Relaxed crystal structures

Li3Hg (Fm-3m), relaxed in PBE:
{"group": "Fm-3m", "cell": {"a": 6.542}, "sites": [["Li", "4a", 0, 0, 0], ["Li", "8c", 0.25, 0.25, 0.25], ["Hg", "4b", 0.5, 0.5, 0.5]]}

Li3Sb (Fm-3m), relaxed in PBE:
{"group": "Fm-3m", "cell": {"a": 6.548}, "sites": [["Li", "4a", 0, 0, 0], ["Li", "8c", 0.25, 0.25, 0.25], ["Sb", "4b", 0.5, 0.5, 0.5]]}

Li3In (Fm-3m), relaxed in PBE:
{"group": "Fm-3m", "cell": {"a": 6.653}, "sites": [["Li", "4a", 0, 0, 0], ["Li", "8c", 0.25, 0.25, 0.25], ["In", "4b", 0.5, 0.5, 0.5]]}

Li2MgSi (Fm-3m), relaxed in PBE:
{"group": "Fm-3m", "cell": {"a": 6.259}, "sites": [["Mg", "4a", 0, 0, 0], ["Li", "8c", 0.25, 0.25, 0.25], ["Si", "4b", 0.5, 0.5, 0.5]]}

Li3Si (Fm-3m), relaxed in PBE:
{"group": "Fm-3m", "cell": {"a": 6.141}, "sites": [["Li", "4a", 0, 0, 0], ["Li", "8c", 0.25, 0.25, 0.25], ["Si", "4b", 0.5, 0.5, 0.5]]}

Li3Al (Fm-3m), relaxed in PBE:
{"group": "Fm-3m", "cell": {"a": 6.454}, "sites": [["Li", "4a", 0, 0, 0], ["Li", "8c", 0.25, 0.25, 0.25], ["Al", "4b", 0.5, 0.5, 0.5]]}

Li3B (Fm-3m), relaxed in PBE:
{"group": "Fm-3m", "cell": {"a": 5.649}, "sites": [["Li", "4a", 0, 0, 0], ["Li", "8c", 0.25, 0.25, 0.25], ["B", "4b", 0.5, 0.5, 0.5]]}
